Relaxed crystal structures

Hf6O2N (P-31m), relaxed in r2SCAN:
{"group": "P-31m", "cell": {"a": 5.574, "c": 5.134}, "sites": [["Hf", "6k", 0.3287, 0, 0.2611], ["N", "1a", 0, 0, 0], ["O", "2c", "1/3", "2/3", 0]]}

Hf3TaN2 (P-3m1), relaxed in r2SCAN:
{"group": "P-3m1", "cell": {"a": 6.366, "c": 5.078}, "sites": [["Hf", "6i", 0.1676, 0.8324, 0.257], ["Ta", "2d", "1/3", "2/3", 0.7637], ["N", "1a", 0, 0, 0], ["N", "3e", 0.5, 0, 0]]}

Hf2NH (P-3m1), relaxed in PBEsol:
{"group": "P-3m1", "cell": {"a": 3.188, "c": 5.176}, "sites": [["Hf", "2d", "1/3", "2/3", 0.2469], ["N", "1a", 0, 0, 0], ["H", "1b", 0, 0, 0.5]]}

Hf2NH (P3m1), relaxed in r2SCAN:
{"group": "P3m1", "cell": {"a": 3.23, "c": 5.257}, "sites": [["Hf", "1b", "1/3", "2/3", 0.2424], ["Hf", "1c", "2/3", "1/3", 0.7574], ["N", "1a", 0, 0, -0.006], ["H", "1b", "1/3", "2/3", 0.6166]]}

Hf2NH2 (P-3m1), relaxed in PBEsol:
{"group": "P-3m1", "cell": {"a": 3.209, "c": 5.381}, "sites": [["Hf", "2d", "1/3", "2/3", 0.2337], ["N", "1a", 0, 0, 0], ["H", "2d", "1/3", "2/3", 0.6121]]}

Hf3NH4 (R-3m), relaxed in PBEsol:
{"group": "R-3m", "cell": {"a": 3.235, "c": 24.348}, "sites": [["Hf", "3a", 0, 0, 0], ["Hf", "6c", 0, 0, 0.2174], ["N", "3b", 0, 0, 0.5], ["H", "6c", 0, 0, 0.0825], ["H", "6c", 0, 0, 0.3025]]}

Hf3NH2 (R-3m), relaxed in PBEsol:
{"group": "R-3m", "cell": {"a": 3.223, "c": 23.731}, "sites": [["Hf", "3a", 0, 0, 0], ["Hf", "6c", 0, 0, 0.2191], ["N", "3b", 0, 0, 0.5], ["H", "6c", 0, 0, 0.3043]]}

Hf3NH3 (R3m), relaxed in r2SCAN:
{"group": "R3m", "cell": {"a": 3.246, "c": 24.149}, "sites": [["Hf", "3a", 0, 0, 0], ["Hf", "3a", 0, 0, 0.7845], ["Hf", "3a", 0, 0, 0.2224], ["N", "3a", 0, 0, 0.5025], ["H", "3a", 0, 0, 0.085], ["H", "3a", 0, 0, 0.6975], ["H", "3a", 0, 0, 0.3054]]}

Hf4NH5 (R3m), relaxed in r2SCAN:
{"group": "R3m", "cell": {"a": 3.254, "c": 32.543}, "sites": [["Hf", "3a", 0, 0, 0], ["Hf", "3a", 0, 0, 0.4153], ["Hf", "3a", 0, 0, 0.8361], ["Hf", "3a", 0, 0, 0.2561], ["N", "3a", 0, 0, 0.6274], ["H", "3a", 0, 0, 0.0618], ["H", "3a", 0, 0, 0.4799], ["H", "3a", 0, 0, 0.772], ["H", "3a", 0, 0, 0.8982], ["H", "3a", 0, 0, 0.1917]]}

Hf4NH5 (R-3m), relaxed in r2SCAN:
{"group": "R-3m", "cell": {"a": 3.239, "c": 65.787}, "sites": [["Hf", "3a", 0, 0, 0], ["Hf", "6c", 0, 0, 0.3727], ["Hf", "6c", 0, 0, 0.0798], ["Hf", "6c", 0, 0, 0.21], ["Hf", "3b", 0, 0, 0.5], ["N", "6c", 0, 0, 0.3139], ["H", "6c", 0, 0, 0.4031], ["H", "6c", 0, 0, 0.112], ["H", "6c", 0, 0, 0.2416], ["H", "6c", 0, 0, 0.1783], ["H", "6c", 0, 0, 0.4683]]}
